Relaxed structures from a DFT study of Hf on Si's site next to a vacancy of O in SiO2 (P3221)

They can include metastable forms and reference structures, such as a clean host or a free molecule. Learned potentials proposed many of the starting structures, and made any amorphous part.

A periodic cell (HfO95Si47), relaxed in HSE06:
143
Lattice="-12.2981 4.2602 0 -2.4596 -12.7805 0 7.3788 4.2602 10.8321" pbc="T T T"
Si -8.471 -6.263 0.01
Si -3.611 -6.249 0.005
Si -11.011 -2.047 0.01
Si -1.165 -1.999 0
O -7 -6.009 0.609
O -4.63 -1.782 0.648
O -7.106 2.488 0.644
O -4.667 -10.242 0.676
O -2.155 -5.983 0.653
O -11.708 -5.755 0.697
O -9.567 -1.794 0.667
O -12.017 2.519 0.654
O -7.092 -2.496 1.145
O -9.565 1.739 1.126
O -4.647 1.774 1.139
O -9.393 -6.779 1.234
O -4.58 -6.744 1.199
O -12.03 -2.555 1.154
O -2.173 -2.494 1.16
O -2.249 -10.916 1.291
Si -6.047 -6.508 1.813
Si -1.175 -6.529 1.807
Si -8.533 -2.259 1.815
Si -3.629 -2.275 1.811
Si -11.003 2.005 1.795
Si -6.091 2.012 1.8
Si -3.725 -10.74 1.885
Si -10.847 -6.469 1.857
O -1.726 -7.946 2.376
O -11.533 -7.84 2.366
O 0.762 -3.628 2.446
O -6.589 -7.883 2.45
O -4.13 -3.658 2.466
O -9.023 -3.639 2.482
O -6.584 0.63 2.456
O -1.789 0.646 2.474
O 1.407 -1.124 2.937
O -6.016 3.145 2.944
O -3.672 -9.621 3.046
O -6.01 -5.393 2.979
O -1.066 -5.443 2.99
O -3.589 -1.167 2.983
O -8.453 -1.129 2.961
O -10.781 -5.472 3.119
Si -7.536 -8.505 3.6
Si -2.639 -8.517 3.598
Si -5.075 -4.256 3.63
Si -0.148 -4.27 3.613
Si -7.517 0.006 3.614
Si -2.679 -0.016 3.639
Si -9.958 4.292 3.556
Si -9.903 -4.251 3.684
O -8.47 -7.363 4.245
O -3.496 -7.312 4.213
O -8.453 1.148 4.248
O 1.399 1.149 4.231
O -10.883 -3.128 4.287
O -6.001 -3.106 4.267
O -1.092 -3.138 4.261
O -3.619 1.101 4.312
O -1.686 -9.146 4.736
O -9.003 3.669 4.696
O -4.165 -4.873 4.812
O 0.799 -4.882 4.762
O -8.939 -4.826 4.84
O -6.582 -0.614 4.772
O -1.696 -0.632 4.756
O -4.154 3.631 4.757
Si -8.513 -6.265 5.427
Si -3.606 -6.253 5.418
Si 1.317 -6.251 5.428
Si -6.075 -1.991 5.432
Si -1.153 -1.999 5.402
Si -8.525 2.292 5.383
Si -3.654 2.259 5.435
Si 1.291 2.256 5.395
O 0.301 -1.738 6.034
O -7.08 2.538 6.045
O -7.05 -6.11 6.067
O -2.161 -5.998 6.073
O -4.619 -1.765 6.089
O -9.536 -1.734 6.075
O -2.19 2.486 6.065
O 2.726 2.509 6.076
O -4.592 -6.858 6.543
O 2.753 -2.445 6.535
O 0.265 1.738 6.529
O 0.298 -6.748 6.574
O -7.085 -2.475 6.587
O -2.138 -2.48 6.581
O -4.642 1.801 6.618
O -7.096 6.038 6.559
Si -6.04 -6.627 7.204
Si -1.153 -6.508 7.223
Si -3.598 -2.293 7.219
Si -8.535 -2.224 7.244
Si 1.305 -2.235 7.196
Si -6.116 2.017 7.23
Si -1.174 1.98 7.208
Si 3.753 2.016 7.217
O -4.059 -3.726 7.792
O 0.78 -3.616 7.837
O -6.637 0.634 7.843
O -1.674 -7.892 7.858
O 3.248 -7.878 7.873
O -1.702 0.603 7.865
O 3.25 0.635 7.872
O -4.118 4.792 7.869
O -5.938 -5.51 8.354
O -1.078 -5.389 8.379
O 3.81 -5.37 8.4
O -3.543 -1.208 8.428
O 1.375 -1.125 8.364
O -6.06 3.125 8.404
O -1.064 3.096 8.368
O 3.834 3.139 8.371
Si -5.018 -4.336 8.938
Si 2.312 -8.508 9.021
Si -0.138 -4.243 9.006
Si -2.599 -0.041 9.041
Si 2.311 0.005 9.023
Si -5.08 4.229 9.038
Si -0.142 4.248 9.011
Si -7.468 -0.02 9.099
O -5.963 -3.159 9.48
O 1.379 -7.373 9.676
O -1.068 -3.111 9.671
O 3.848 -3.11 9.692
O -3.557 1.08 9.692
O 1.367 1.142 9.659
O -5.977 5.402 9.676
O -1.088 5.377 9.657
O -4.124 -4.898 10.157
O 0.792 -4.866 10.163
O -1.644 -0.634 10.197
O 3.231 -0.613 10.194
O -4.159 3.586 10.196
O 0.792 3.638 10.175
O 5.697 3.636 10.179
Hf -6.056 -1.732 10.728
Si 1.284 -6.246 10.822
Si 1.299 2.255 10.823
Si -1.168 6.499 10.813
